Relaxed surfaces of ArXe34Hg (P-6m2)

Miller indices refer to the conventional cell with roughly a = 13.1 Å, c = 14.3 Å. A slab's termination, or an adsorbate's site, needn't be the most stable one. Unless it was free, the lattice is the bulk crystal's, which may come from another functional.

A (30-32) slab (4 Ar, 4 Hg and 136 Xe atoms), relaxed in r2SCAN+rVV10 with the first 36 atoms held:
144
Lattice="12.9074 0 0 0 47.7023 0 0 0 26.9843" pbc="T T F"
Xe 4.325 6.95 13.181
Xe 8.583 6.95 13.181
Xe 0 6.968 13.204
Xe 2.133 14.9 13.183
Xe 10.775 14.9 13.183
Xe 0 22.902 13.247
Xe 4.302 22.868 13.205
Xe 8.606 22.868 13.205
Xe 6.454 30.84 13.215
Xe 2.129 30.869 13.217
Xe 10.778 30.869 13.217
Xe 0 38.733 13.215
Xe 4.321 38.818 13.219
Xe 8.586 38.818 13.219
Xe 2.152 46.74 13.217
Xe 6.454 46.686 13.212
Xe 10.755 46.74 13.217
Xe 6.454 14.95 13.251
Xe 4.332 2.726 13.733
Xe 8.575 2.726 13.733
Xe 2.14 10.67 13.745
Xe 10.768 10.67 13.745
Xe 4.262 34.518 13.75
Xe 8.646 34.518 13.75
Xe 0 2.712 13.759
Xe 6.454 10.662 13.759
Xe 0 18.612 13.759
Xe 4.313 18.593 13.795
Xe 8.594 18.593 13.795
Xe 2.143 26.554 13.775
Xe 6.454 26.563 13.759
Xe 10.765 26.554 13.775
Hg 0 34.513 13.759
Xe 2.171 42.464 13.758
Ar 6.454 42.464 13.759
Xe 10.736 42.464 13.758
Xe 0 6.009 7.089
Xe 6.454 13.937 7.072
Xe 4.2 21.944 7.056
Xe 8.708 21.944 7.056
Xe 2.221 29.946 7.051
Xe 10.687 29.946 7.051
Xe 0 37.793 7.094
Xe 4.299 37.827 7.098
Xe 8.609 37.827 7.098
Xe 6.454 45.843 7.089
Xe 2.16 45.855 7.09
Xe 10.748 45.855 7.09
Xe 4.342 5.824 7.207
Xe 8.565 5.824 7.207
Xe 2.119 13.754 7.19
Xe 10.788 13.754 7.19
Hg 0 22.046 7.539
Ar 6.454 30.001 7.486
Xe 0 0.782 9.839
Xe 4.337 0.848 9.834
Xe 8.571 0.848 9.834
Xe 6.454 8.604 9.829
Xe 2.132 8.751 9.802
Xe 10.776 8.751 9.802
Xe 0 16.555 9.817
Xe 4.302 16.62 9.819
Xe 8.605 16.62 9.819
Xe 2.145 24.6 9.848
Xe 6.454 24.584 9.812
Xe 10.763 24.6 9.848
Xe 4.308 32.569 9.832
Xe 8.6 32.569 9.832
Xe 2.147 40.495 9.831
Xe 10.761 40.495 9.831
Xe 0 32.575 9.874
Xe 6.454 40.525 9.859
Xe 6.454 20.32 10.44
Xe 0 28.307 10.442
Xe 2.17 4.454 10.511
Xe 10.738 4.454 10.511
Xe 4.309 12.36 10.508
Xe 8.599 12.36 10.508
Xe 2.141 20.309 10.472
Xe 10.766 20.309 10.472
Xe 4.303 28.297 10.463
Xe 8.604 28.297 10.463
Xe 2.13 36.223 10.531
Xe 10.777 36.223 10.531
Xe 6.454 36.253 10.489
Xe 0 44.199 10.462
Xe 4.315 44.196 10.494
Xe 8.593 44.196 10.494
Hg 6.454 4.468 10.63
Ar 0 12.385 10.619
Xe 2.158 5.239 16.509
Xe 6.454 5.247 16.526
Xe 10.749 5.239 16.509
Xe 0 13.184 16.523
Xe 4.331 13.243 16.539
Xe 8.577 13.243 16.539
Xe 6.454 21.075 16.545
Xe 0 29.039 16.54
Xe 4.297 29.091 16.532
Xe 8.611 29.091 16.532
Xe 2.13 37.007 16.46
Xe 6.454 37.026 16.499
Xe 10.777 37.007 16.46
Xe 0 44.984 16.513
Xe 4.322 44.953 16.483
Xe 8.586 44.953 16.483
Xe 2.129 21.162 16.568
Xe 10.778 21.162 16.568
Hg 6.454 16.927 16.876
Ar 0 24.883 16.893
Xe 2.16 0.968 17.131
Xe 6.454 0.967 17.127
Xe 10.748 0.968 17.131
Xe 0 8.924 17.141
Xe 4.299 8.946 17.119
Xe 8.609 8.946 17.119
Xe 2.183 16.853 17.074
Xe 10.725 16.853 17.074
Xe 4.28 24.8 17.094
Xe 8.627 24.8 17.094
Xe 2.12 32.795 17.069
Xe 6.454 32.78 17.12
Xe 10.787 32.795 17.069
Xe 0 40.709 17.128
Xe 4.316 40.722 17.102
Xe 8.591 40.722 17.102
Xe 4.337 19.24 19.834
Xe 8.57 19.24 19.834
Xe 0 3.61 19.907
Xe 4.302 3.604 19.92
Xe 8.605 3.604 19.92
Xe 6.454 11.541 19.933
Xe 2.154 11.572 19.919
Xe 10.754 11.572 19.919
Xe 0 19.366 19.927
Xe 2.129 27.26 19.862
Xe 10.778 27.26 19.862
Xe 6.454 27.4 19.904
Xe 0 35.421 19.892
Xe 4.295 35.408 19.886
Xe 8.612 35.408 19.886
Xe 2.155 43.351 19.901
Xe 6.454 43.352 19.916
Xe 10.753 43.351 19.901

A (11-22) slab (3 Ar, 3 Hg and 102 Xe atoms), relaxed in r2SCAN+rVV10 with the first 66 atoms held:
108
Lattice="19.0762 0 0 0 22.3563 0 0 0 31.6396" pbc="T T F"
Xe 18.71 12.409 11.848
Xe 9.228 1.231 11.899
Xe 18.764 4.955 11.902
Xe 9.204 8.695 11.851
Xe 9.169 16.133 11.85
Xe 18.76 19.873 11.867
Xe 13.26 7.47 12.645
Xe 3.723 11.219 12.644
Xe 13.262 14.888 12.643
Xe 3.736 18.601 12.63
Xe 13.24 -0.002 12.666
Xe 3.688 3.715 12.682
Xe 7.748 4.967 13.436
Xe 17.267 8.715 13.418
Xe 7.729 12.446 13.418
Xe 17.323 1.268 13.47
Xe 17.304 16.145 13.452
Xe 7.785 19.894 13.469
Xe 2.253 0.041 14.244
Xe 11.791 3.71 14.244
Xe 11.812 11.176 14.221
Xe 2.288 14.893 14.206
Xe 11.793 18.648 14.242
Xe 2.24 7.422 14.258
Xe 6.342 1.231 15.04
Xe 15.883 4.955 15.037
Xe 6.292 8.695 15.02
Xe 15.824 12.409 14.989
Xe 6.288 16.133 14.985
Xe 15.848 19.873 15.036
Ar 10.343 0 15.82
Hg 0.805 3.726 15.82
Xe 10.343 7.452 15.82
Xe 0.805 11.178 15.82
Xe 10.343 14.904 15.82
Xe 0.805 18.63 15.82
Xe 14.344 1.231 16.6
Xe 4.803 4.955 16.602
Xe 14.393 8.695 16.619
Xe 4.838 19.873 16.603
Xe 4.861 12.409 16.651
Xe 14.397 16.133 16.654
Xe 18.433 0.041 17.396
Xe 8.895 3.71 17.395
Xe 18.445 7.422 17.382
Xe 8.874 11.176 17.418
Xe 18.398 14.893 17.434
Xe 8.893 18.648 17.398
Xe 3.362 1.268 18.17
Xe 12.937 4.967 18.204
Xe 3.418 8.715 18.221
Xe 12.957 12.446 18.222
Xe 3.382 16.145 18.188
Xe 12.901 19.894 18.17
Xe 7.445 -0.002 18.973
Xe 16.997 3.715 18.958
Xe 7.426 7.47 18.994
Xe 16.962 11.219 18.996
Xe 7.424 14.888 18.996
Xe 16.95 18.601 19.01
Xe 11.457 1.231 19.741
Xe 1.921 4.955 19.738
Xe 11.481 8.695 19.789
Xe 1.975 12.409 19.792
Xe 11.516 16.133 19.79
Xe 1.925 19.873 19.772
Xe 4.014 16.125 7.063
Xe 17.581 18.519 7.799
Xe 8.043 14.879 7.89
Xe 12.132 16.169 8.571
Xe 2.555 19.904 8.603
Xe 2.59 12.436 8.672
Xe 16.129 14.733 9.426
Xe 16.118 22.329 9.401
Xe 6.614 11.221 9.465
Xe 6.594 18.58 9.482
Xe 1.104 1.282 10.188
Xe 1.082 8.67 10.193
Xe 10.801 12.356 10.197
Xe 10.669 19.898 10.182
Xe 1.169 16.129 10.278
Xe 5.185 0.022 11.019
Xe 14.684 3.744 10.991
Xe 5.138 7.427 10.991
Hg 5.168 14.906 11.108
Xe 14.716 18.594 11.052
Ar 14.704 11.269 11.366
Ar 5.982 11.269 20.274
Hg 15.518 14.906 20.532
Xe 15.501 0.022 20.62
Xe 6.001 3.744 20.649
Xe 15.548 7.427 20.649
Xe 5.969 18.594 20.587
Xe 0.527 8.67 21.446
Xe 9.885 12.356 21.443
Xe 0.441 16.129 21.361
Xe 0.505 1.282 21.452
Xe 10.017 19.898 21.458
Xe 14.072 11.221 22.174
Xe 4.556 14.733 22.214
Xe 14.091 18.58 22.157
Xe 4.568 22.329 22.239
Xe 18.095 12.436 22.968
Xe 18.131 19.904 23.037
Xe 8.553 16.169 23.068
Xe 12.642 14.879 23.75
Xe 3.104 18.519 23.841
Xe 16.671 16.125 24.576

A (30-32) slab (4 Ar, 4 Hg and 136 Xe atoms), relaxed in r2SCAN+rVV10 with the first 36 atoms held:
144
Lattice="12.9074 0 0 0 47.7023 0 0 0 27.47" pbc="T T F"
Xe 4.325 6.95 13.667
Xe 8.583 6.95 13.667
Xe 0 6.968 13.69
Xe 2.133 14.9 13.669
Xe 10.775 14.9 13.669
Xe 6.454 14.95 13.737
Xe 0 22.902 13.733
Xe 4.302 22.868 13.691
Xe 8.606 22.868 13.691
Xe 6.454 30.84 13.701
Xe 2.129 30.869 13.703
Xe 10.778 30.869 13.703
Xe 0 38.733 13.701
Xe 4.321 38.818 13.705
Xe 8.586 38.818 13.705
Xe 2.152 46.74 13.702
Xe 6.454 46.686 13.698
Xe 10.755 46.74 13.702
Xe 0 2.712 14.245
Xe 4.332 2.726 14.219
Xe 8.575 2.726 14.219
Xe 2.14 10.67 14.231
Xe 6.454 10.662 14.245
Xe 10.768 10.67 14.231
Xe 0 18.612 14.245
Xe 6.454 26.563 14.245
Hg 0 34.513 14.245
Xe 4.262 34.518 14.235
Xe 8.646 34.518 14.235
Xe 2.171 42.464 14.243
Ar 6.454 42.464 14.245
Xe 10.736 42.464 14.243
Xe 4.313 18.593 14.281
Xe 8.594 18.593 14.281
Xe 2.143 26.554 14.261
Xe 10.765 26.554 14.261
Xe 0 10.281 6.937
Xe 4.198 21.951 7.543
Xe 8.71 21.951 7.543
Xe 2.221 29.946 7.537
Xe 10.687 29.946 7.537
Xe 0 5.958 7.599
Xe 2.136 13.988 7.636
Xe 6.454 13.993 7.551
Xe 10.772 13.988 7.636
Xe 0 37.795 7.578
Xe 4.299 37.828 7.582
Xe 8.609 37.828 7.582
Xe 2.16 45.848 7.575
Xe 6.454 45.834 7.574
Xe 10.748 45.848 7.575
Xe 4.337 5.868 7.697
Xe 8.571 5.868 7.697
Ar 6.454 30.002 7.976
Hg 0 22.042 8.051
Xe 0 0.777 10.322
Xe 4.338 0.84 10.319
Xe 8.569 0.84 10.319
Xe 6.454 8.62 10.323
Xe 2.14 8.711 10.337
Xe 10.768 8.711 10.337
Xe 0 16.6 10.342
Xe 4.31 16.648 10.333
Xe 8.598 16.648 10.333
Xe 2.146 24.608 10.336
Xe 6.454 24.592 10.296
Xe 10.762 24.608 10.336
Xe 4.308 32.571 10.318
Xe 8.6 32.571 10.318
Xe 2.147 40.495 10.316
Xe 6.454 40.524 10.344
Xe 10.761 40.495 10.316
Xe 0 32.576 10.359
Ar 0 12.347 10.95
Xe 4.285 12.368 10.949
Xe 8.622 12.368 10.949
Xe 6.454 20.338 10.928
Xe 0 28.311 10.929
Xe 0 44.198 10.949
Xe 2.175 4.44 11
Xe 10.732 4.44 11
Xe 2.145 20.325 10.967
Xe 10.762 20.325 10.967
Xe 4.303 28.301 10.95
Xe 8.604 28.301 10.95
Xe 2.13 36.223 11.015
Xe 10.777 36.223 11.015
Xe 6.454 36.253 10.974
Xe 4.315 44.193 10.982
Xe 8.592 44.193 10.982
Hg 6.454 4.473 11.114
Xe 2.158 5.24 16.994
Xe 6.454 5.247 17.011
Xe 10.749 5.24 16.994
Xe 0 13.184 17.009
Xe 4.331 13.243 17.025
Xe 8.577 13.243 17.025
Xe 6.454 21.073 17.03
Xe 0 29.031 17.026
Xe 4.297 29.088 17.018
Xe 8.61 29.088 17.018
Xe 2.123 37.005 16.962
Xe 6.454 37.022 17.004
Xe 10.785 37.005 16.962
Xe 0 44.992 16.996
Xe 4.322 44.956 16.967
Xe 8.586 44.956 16.967
Xe 2.129 21.161 17.053
Xe 10.778 21.161 17.053
Hg 6.454 16.926 17.361
Ar 0 24.875 17.394
Xe 2.16 0.971 17.617
Xe 6.454 0.968 17.614
Xe 10.747 0.971 17.617
Xe 0 8.924 17.626
Xe 4.299 8.947 17.604
Xe 8.609 8.947 17.604
Xe 2.183 16.852 17.559
Xe 10.725 16.852 17.559
Xe 4.281 24.797 17.578
Xe 8.626 24.797 17.578
Xe 2.118 32.789 17.55
Xe 6.454 32.781 17.616
Xe 10.789 32.789 17.55
Xe 0 40.728 17.602
Xe 4.317 40.726 17.586
Xe 8.591 40.726 17.586
Xe 4.337 19.239 20.32
Xe 8.57 19.239 20.32
Xe 2.129 27.25 20.348
Xe 10.778 27.25 20.348
Xe 0 3.613 20.393
Xe 4.302 3.606 20.406
Xe 8.605 3.606 20.406
Xe 6.454 11.541 20.419
Xe 2.154 11.571 20.405
Xe 10.754 11.571 20.405
Xe 0 19.363 20.412
Xe 6.454 27.393 20.39
Xe 4.246 35.397 20.391
Xe 8.662 35.397 20.391
Xe 2.155 43.362 20.385
Xe 6.454 43.357 20.4
Xe 10.753 43.362 20.385

A (10-10) slab (1 Ar, 1 Hg and 34 Xe atoms), relaxed in r2SCAN+rVV10 with the first 24 atoms held:
36
Lattice="12.9074 0 0 0 14.0464 0 0 0 24.2875" pbc="T T F"
Xe 0 0 9.645
Xe 4.314 0 9.628
Xe 8.594 0 9.628
Hg 0 7.023 9.645
Xe 4.262 7.023 9.634
Xe 8.646 7.023 9.634
Xe 6.454 3.524 10.886
Xe 2.129 3.55 10.874
Xe 10.778 3.55 10.874
Xe 2.129 10.496 10.874
Xe 6.454 10.523 10.886
Xe 10.778 10.496 10.874
Xe 2.121 7.023 13.341
Xe 10.786 7.023 13.341
Xe 2.143 0 13.389
Xe 6.454 0 13.371
Xe 10.765 0 13.389
Xe 6.454 7.023 13.371
Xe 0 3.474 14.634
Xe 4.302 3.524 14.613
Xe 8.606 3.524 14.613
Xe 4.302 10.523 14.613
Xe 8.606 10.523 14.613
Xe 0 10.573 14.634
Xe 4.3 3.507 7.071
Xe 8.608 3.507 7.071
Xe 0 3.78 7.136
Xe 0 10.266 7.136
Xe 4.3 10.539 7.071
Xe 8.608 10.539 7.071
Ar 0 0 16.826
Xe 4.217 0 17.182
Xe 8.69 0 17.182
Xe 0 7.023 17.16
Xe 4.299 7.023 17.173
Xe 8.608 7.023 17.173

A (11-23) slab (3 Ar, 3 Hg and 102 Xe atoms), relaxed in r2SCAN+rVV10 with the first 69 atoms held:
108
Lattice="22.3563 0 0 11.1782 23.9197 0 0 0 30.3675" pbc="T T F"
Hg 7.452 4.124 11.576
Xe 14.904 4.124 11.576
Xe 22.356 4.124 11.576
Xe 9.947 9.706 11.912
Xe 24.84 9.661 11.883
Xe 7.468 15.204 12.215
Xe 14.886 15.207 12.213
Xe 22.358 15.23 12.196
Xe 24.819 20.736 12.493
Xe 17.389 20.765 12.534
Xe 9.911 20.781 12.555
Xe 3.756 2.407 12.822
Xe 11.137 2.392 12.833
Xe 18.641 2.35 12.864
Xe 6.223 7.887 13.137
Xe 13.662 7.921 13.145
Xe 21.125 7.935 13.197
Ar 11.178 13.472 13.471
Xe 18.63 13.472 13.471
Xe 26.082 13.472 13.471
Xe 21.125 19.01 13.746
Xe 13.662 19.023 13.797
Xe 28.579 19.057 13.805
Xe 14.934 0.618 14.12
Xe 22.316 0.633 14.109
Xe 7.463 0.675 14.079
Xe 9.911 6.164 14.388
Xe 17.389 6.179 14.409
Xe 24.819 6.209 14.449
Xe 7.468 11.74 14.728
Xe 14.886 11.738 14.73
Xe 22.358 11.715 14.746
Xe 9.947 17.238 15.031
Xe 17.401 17.28 15.095
Xe 24.84 17.283 15.06
Xe 14.904 22.82 15.366
Xe 22.356 22.82 15.366
Hg 29.808 22.82 15.366
Xe 6.223 4.44 15.638
Xe 13.662 4.437 15.673
Xe 21.125 4.482 15.702
Xe 11.18 10.006 15.986
Xe 18.647 9.98 16.005
Xe 26.064 9.983 16.003
Xe 13.641 15.512 16.283
Xe 28.567 15.541 16.323
Xe 21.089 15.557 16.345
Xe 11.137 21.088 16.623
Xe 26.112 21.103 16.612
Xe 18.641 21.046 16.653
Xe 2.484 2.697 16.935
Xe 17.401 2.663 16.927
Xe 9.947 2.711 16.987
Xe 7.452 8.248 17.261
Xe 14.904 8.248 17.261
Ar 22.356 8.248 17.261
Xe 9.947 13.786 17.535
Xe 17.401 13.834 17.595
Xe 24.84 13.799 17.587
Xe 14.934 19.314 17.91
Xe 22.316 19.329 17.899
Xe 29.819 19.371 17.869
Xe 21.089 0.94 18.177
Xe 6.211 0.956 18.199
Xe 13.641 0.985 18.239
Xe 11.18 6.491 18.536
Xe 18.647 6.516 18.518
Xe 21.125 12.015 18.82
Xe 13.662 12.059 18.849
Xe 14.984 22.225 7.024
Xe 6.224 3.789 7.407
Xe 11.176 20.446 8.315
Xe 18.767 20.452 8.332
Xe 2.437 2.081 8.638
Xe 9.919 2.073 8.701
Xe 7.475 7.57 9.019
Xe 14.93 18.702 9.61
Xe 29.779 18.714 9.604
Xe 13.698 0.319 9.911
Xe 21.061 0.331 9.905
Ar 22.294 18.728 9.94
Xe 6.222 0.373 10.006
Xe 3.775 5.84 10.303
Xe 11.14 5.846 10.281
Xe 6.187 11.441 10.52
Xe 26.043 16.953 10.848
Xe 11.176 16.905 10.905
Xe 18.656 16.949 10.88
Xe 13.652 22.514 11.227
Xe 21.138 22.488 11.236
Xe 28.573 22.503 11.304
Hg 18.636 17.593 19.14
Xe 11.159 17.573 19.205
Xe 26.113 17.606 19.235
Xe 13.652 23.137 19.53
Xe 21.116 23.159 19.549
Xe 28.57 23.16 19.45
Xe 14.944 4.756 19.9
Xe 17.36 10.281 20.209
Xe 14.96 15.882 20.428
Xe 22.328 15.858 20.443
Xe 17.405 21.317 20.748
Xe 24.872 21.406 20.826
Xe 32.246 21.401 20.847
Xe 18.661 14.136 21.706
Xe 21.114 19.601 22.034
Xe 13.638 19.646 22.13
Xe 17.423 17.883 23.337

A (10-12) slab (2 Ar, 2 Hg and 68 Xe atoms), relaxed in r2SCAN+rVV10 with the first 30 atoms held:
72
Lattice="12.9074 0 0 0 26.4028 0 0 0 26.2588" pbc="T T F"
Xe 6.454 4.511 11.135
Xe 4.321 17.743 11.116
Xe 8.586 17.743 11.116
Xe 2.133 4.582 11.18
Xe 10.775 4.582 11.18
Xe 0 17.753 11.2
Xe 2.143 10.612 11.494
Xe 6.454 10.628 11.484
Xe 10.765 10.612 11.494
Xe 0 23.829 11.484
Xe 4.332 23.854 11.468
Xe 8.575 23.854 11.468
Xe 0 1.392 13.126
Xe 4.325 1.388 13.097
Xe 8.583 1.388 13.097
Xe 6.454 14.606 13.146
Xe 2.129 14.631 13.162
Xe 10.778 14.631 13.162
Ar 0 7.473 13.467
Xe 4.283 7.474 13.466
Xe 8.625 7.474 13.466
Xe 2.14 20.64 13.488
Xe 10.767 20.64 13.488
Xe 6.454 20.674 13.467
Xe 0 11.406 15.098
Xe 4.302 11.45 15.129
Xe 8.606 11.45 15.129
Xe 2.152 24.639 15.109
Xe 10.755 24.639 15.109
Xe 6.454 24.648 15.162
Xe 2.188 10.892 7.069
Xe 10.725 10.896 7.066
Xe 4.797 24.384 7.183
Xe 2.213 16.972 7.415
Xe 10.689 16.955 7.409
Xe 4.336 3.574 7.485
Xe 8.572 3.639 7.483
Xe 0 3.751 7.452
Ar 6.456 16.883 7.804
Xe 4.311 7.678 9.083
Xe 8.596 7.696 9.093
Xe 6.486 20.854 9.055
Xe 2.191 20.998 9.071
Xe 10.784 20.953 9.103
Xe -0.001 7.729 9.171
Xe 10.695 0.526 9.433
Xe 2.165 0.543 9.477
Xe 0.001 13.801 9.472
Xe 4.315 13.783 9.467
Xe 8.591 13.78 9.469
Hg 6.441 0.686 9.753
Hg 0 17.461 15.244
Xe 2.131 4.332 15.46
Xe 6.453 4.318 15.477
Xe 10.773 4.326 15.477
Xe 4.255 17.544 15.495
Xe 8.652 17.544 15.495
Xe 2.139 8.288 17.13
Xe 10.773 8.28 17.136
Xe 6.449 8.312 17.185
Xe 0 21.231 17.157
Xe 4.297 21.522 17.211
Xe 8.611 21.524 17.212
Xe 8.616 1.114 17.507
Xe 12.903 1.102 17.511
Xe 4.295 1.174 17.537
Xe 6.454 14.316 17.513
Xe 2.117 14.441 17.481
Xe 10.79 14.441 17.481
Xe 0.056 5.084 19.227
Xe 8.57 5.095 19.215
Xe 6.454 18.291 19.222

A (21-30) slab (3 Ar, 3 Hg and 102 Xe atoms), relaxed in r2SCAN+rVV10 with the first 48 atoms held:
108
Lattice="14.0464 0 0 0 34.1498 0 0 0 26.5293" pbc="T T F"
Xe 0 1.628 10.929
Xe 7.023 1.664 10.891
Xe 0 13.004 10.89
Xe 7.023 13.051 10.912
Ar 0 24.393 10.91
Xe 7.023 24.393 10.91
Xe 3.524 10.57 11.378
Xe 10.523 10.57 11.378
Xe 3.474 21.974 11.375
Xe 10.573 21.974 11.375
Xe 3.524 33.337 11.38
Xe 10.523 33.337 11.38
Xe 0 5.678 12.332
Xe 7.023 5.673 12.28
Xe 0 17.075 12.318
Hg 7.023 17.075 12.318
Xe 0 28.44 12.31
Xe 7.023 28.455 12.36
Xe 3.474 3.245 12.807
Xe 10.573 3.245 12.807
Xe 3.55 14.661 12.782
Xe 10.496 14.661 12.782
Xe 3.474 26.005 12.771
Xe 10.573 26.005 12.771
Xe 0 9.757 13.726
Xe 7.023 9.757 13.726
Xe 7.023 21.106 13.703
Xe 0 21.156 13.714
Xe 0 32.543 13.731
Xe 7.023 32.5 13.761
Xe 3.524 7.317 14.196
Xe 10.523 7.317 14.196
Xe 3.55 18.684 14.176
Xe 10.496 18.684 14.176
Xe 3.55 30.076 14.22
Xe 10.496 30.076 14.22
Ar 0 2.439 15.134
Xe 7.023 2.439 15.134
Xe 7.023 13.86 15.116
Xe 0 25.2 15.115
Xe 7.023 25.248 15.137
Xe 0 13.825 15.154
Xe 3.474 0.021 15.6
Xe 10.573 0.021 15.6
Xe 3.524 11.384 15.605
Xe 10.523 11.384 15.605
Xe 3.524 22.767 15.603
Xe 10.523 22.767 15.603
Xe 3.491 9.665 7
Xe 10.555 9.665 7
Xe 3.579 20.994 7.009
Xe 10.468 20.994 7.009
Xe 3.513 32.446 7.014
Xe 10.534 32.446 7.014
Xe 0 4.874 7.977
Xe 0 16.343 7.987
Xe 0 27.645 8.014
Xe 7.023 27.624 7.989
Xe 7.023 16.292 8.063
Hg 7.023 4.884 8.414
Xe 3.593 2.432 8.461
Xe 10.453 2.432 8.461
Xe 3.503 13.78 8.47
Xe 10.544 13.78 8.47
Xe 3.433 25.118 8.506
Xe 10.614 25.118 8.506
Xe 7.023 8.937 9.424
Xe 0 20.446 9.438
Xe 0 8.948 9.47
Xe 0 31.734 9.464
Xe 7.023 31.733 9.469
Xe 7.023 20.305 9.553
Xe 3.534 6.468 9.934
Xe 10.512 6.468 9.934
Xe 3.544 17.865 10.001
Xe 10.502 17.865 10.001
Xe 3.523 29.246 9.958
Xe 10.523 29.246 9.958
Hg 7.023 29.295 16.358
Xe 0 6.502 16.542
Xe 7.023 17.91 16.5
Xe 7.023 6.515 16.563
Xe 0 17.921 16.571
Xe 0 29.31 16.556
Xe 3.466 4.022 17.034
Xe 10.58 4.022 17.034
Xe 3.535 26.822 17.005
Xe 10.512 26.822 17.005
Xe 3.49 15.419 17.088
Xe 10.556 15.419 17.088
Xe 7.023 10.64 18.038
Xe 0 22.013 18.035
Xe 7.023 33.309 17.966
Xe 0 33.4 18.013
Xe 0 10.663 18.061
Xe 7.023 22.127 18.08
Xe 3.504 8.102 18.542
Xe 10.542 8.102 18.542
Xe 3.548 19.515 18.528
Xe 10.498 19.515 18.528
Xe 3.622 30.806 18.492
Xe 10.425 30.806 18.492
Ar 0 14.694 19.086
Xe 7.023 26.556 19.433
Xe 0 3.339 19.502
Xe 7.023 3.285 19.464
Xe 7.023 14.773 19.506
Xe 0 26.133 19.475

A (10-13) slab (3 Ar, 3 Hg and 102 Xe atoms), relaxed in r2SCAN+rVV10 with the first 42 atoms held:
108
Lattice="12.9074 0 0 6.4537 36.3574 0 0 0 27.3643" pbc="T T F"
Xe 2.143 8.847 11.476
Xe 10.765 8.847 11.476
Xe 6.454 8.863 11.469
Xe 10.778 35.842 11.548
Xe 15.037 35.842 11.548
Xe 6.454 35.841 11.577
Hg 6.454 25.324 12.188
Xe 10.716 25.334 12.184
Xe 15.099 25.334 12.184
Xe 4.321 15.943 12.269
Xe 8.586 15.943 12.269
Xe 12.907 15.939 12.354
Xe 4.283 5.428 12.907
Xe 8.625 5.428 12.907
Ar 12.907 5.427 12.908
Xe 8.606 32.403 13.017
Xe 17.209 32.403 13.017
Xe 12.907 32.403 13.071
Xe 4.332 21.914 13.616
Xe 8.575 21.914 13.616
Xe 12.907 21.887 13.628
Xe 6.454 12.517 13.759
Xe 10.778 12.538 13.778
Xe 15.037 12.538 13.778
Xe 2.14 2.005 14.341
Xe 6.454 1.99 14.348
Xe 10.768 2.005 14.341
Xe 6.454 28.933 14.442
Xe 10.775 28.996 14.498
Xe 15.04 28.996 14.498
Xe 10.767 18.413 15.083
Xe 15.048 18.413 15.083
Xe 6.454 18.45 15.067
Xe 12.907 9.04 15.161
Xe 4.302 9.079 15.199
Xe 8.606 9.079 15.199
Xe 6.454 34.911 15.787
Xe 10.765 34.894 15.794
Xe 15.05 34.894 15.794
Xe 8.583 25.532 15.867
Xe 12.907 25.531 15.896
Xe 17.232 25.532 15.867
Xe 12.907 19.267 7.025
Xe 2.184 9.891 7.145
Xe 10.723 9.891 7.145
Xe 8.702 35.72 7.764
Xe 17.113 35.72 7.764
Xe 10.753 26.364 7.871
Xe 15.062 26.364 7.871
Xe 6.454 26.326 7.968
Hg 12.907 35.533 8.187
Xe 10.69 15.767 8.487
Xe 15.125 15.767 8.487
Xe 4.311 6.393 8.616
Xe 8.597 6.393 8.616
Xe 12.907 6.402 8.669
Ar 6.454 15.651 8.851
Xe 6.454 32.196 9.207
Xe 10.767 32.182 9.228
Xe 15.048 32.182 9.228
Xe 4.321 22.885 9.418
Xe 8.586 22.885 9.418
Xe 12.907 22.893 9.39
Xe 6.454 2.887 10.032
Xe 4.319 12.308 10.001
Xe 8.589 12.308 10.001
Xe 12.907 12.327 10.012
Xe 2.13 2.974 10.158
Xe 10.777 2.974 10.158
Xe 6.454 19.349 10.748
Xe 10.758 19.4 10.844
Xe 15.057 19.4 10.844
Xe 8.588 28.727 10.776
Xe 17.227 28.727 10.776
Xe 12.907 28.76 10.76
Hg 12.907 14.973 16.29
Xe 2.137 5.621 16.594
Xe 6.454 5.624 16.643
Xe 10.771 5.621 16.594
Xe 4.251 15.035 16.553
Xe 8.657 15.035 16.553
Ar 12.907 31.438 17.033
Xe 8.643 31.477 17.262
Xe 17.172 31.477 17.262
Xe 6.454 22.093 17.376
Xe 10.778 22.053 17.383
Xe 15.037 22.053 17.383
Xe 2.12 11.648 18.003
Xe 6.454 11.557 17.983
Xe 10.787 11.648 18.003
Xe 4.313 2.17 18.159
Xe 8.595 2.17 18.159
Xe 12.907 2.207 18.159
Xe 6.454 28.024 18.721
Xe 10.782 28.068 18.718
Xe 15.033 28.068 18.718
Xe 12.907 18.305 18.801
Xe 4.302 18.659 18.906
Xe 8.606 18.659 18.906
Xe 12.907 8.094 19.449
Xe 4.291 8.087 19.472
Xe 8.617 8.087 19.472
Xe 12.907 34.794 19.521
Xe 8.601 35.068 19.629
Xe 17.214 35.068 19.629
Xe 8.656 24.549 20.197
Xe 17.159 24.549 20.197
Xe 6.454 15.142 20.362
